Tetragonal Ba4H4AtCl3 from first principles

This crystal was derived from BaHAt (P4/nmm; itself a constructed crystal) by replacing 75% of the At by Cl in an ordered pattern.

r2SCAN: meta-GGA DFT (our DFT code), gave the structure
HSE06: hybrid DFT (VASP), at the r2SCAN geometry
PBEsol: plane-wave DFT (our DFT code), relaxed for itself

Computing times, on virtual CPUs of a shared AMD EPYC server
Method | k-points | One run
r2SCAN (our DFT code) | 4×4×4 | 52 s on 1 CPU
PBEsol (our DFT code) | 4×4×4 | 56 s on 1 CPU
SCAN+rVV10 (VASP) | 4×4×4 | not given
HSE06 (VASP) | 2×2×2 | not given
One run is the wall time to compute the 12-atom cell from scratch, at fixed geometry with those k-points, plus any analysis of its bands, orbitals and charges, which differs between methods.

Spin-orbit coupling splits the 6p bands of At by 2 eV or more, so the gaps, masses and densities of states of a method without it are rough.

Band gap (eV): r2SCAN gives 3.68, HSE06 gives 4.32, PBEsol gives 2.92
Formation energy (eV/atom): r2SCAN gives −1.715, PBEsol gives −1.520
Volume per atom (Å³): r2SCAN gives 25.72, PBEsol gives 24.27
Mean static permittivity: r2SCAN gives 10.9, PBEsol gives 11.8
Bulk modulus (GPa): PBEsol gives 28
Harmonic-mean electron mass (m_e): r2SCAN gives 0.567, PBEsol gives 0.545

In r2SCAN the gap is direct in this ordered cell; the valence edge is mainly H s, At p and Cl p; the conduction edge is mainly Ba d.

At 0 K, r2SCAN finds no imaginary vibration at the zone centre. Its r2SCAN energy of mixing from BaHAt and BaHCl in the P4/nmm structure is +44 meV/atom.

data_Ba4H4AtCl3
_symmetry_space_group_name_H-M 'I4mm'
_symmetry_Int_Tables_number 107
_cell_length_a 6.365
_cell_length_b 6.365
_cell_length_c 15.235
_cell_angle_alpha 90
_cell_angle_beta 90
_cell_angle_gamma 90
loop_
_atom_site_label
_atom_site_fract_x
_atom_site_fract_y
_atom_site_fract_z
H1 0.2565 0.2565 0.2485
Ba1 0 0.5 0.3397
Ba2 0 0 0.6399
Ba3 0 0 0.1622
Cl1 0 0.5 0.0888
Cl2 0 0 0.4113
At1 0 0 0.9355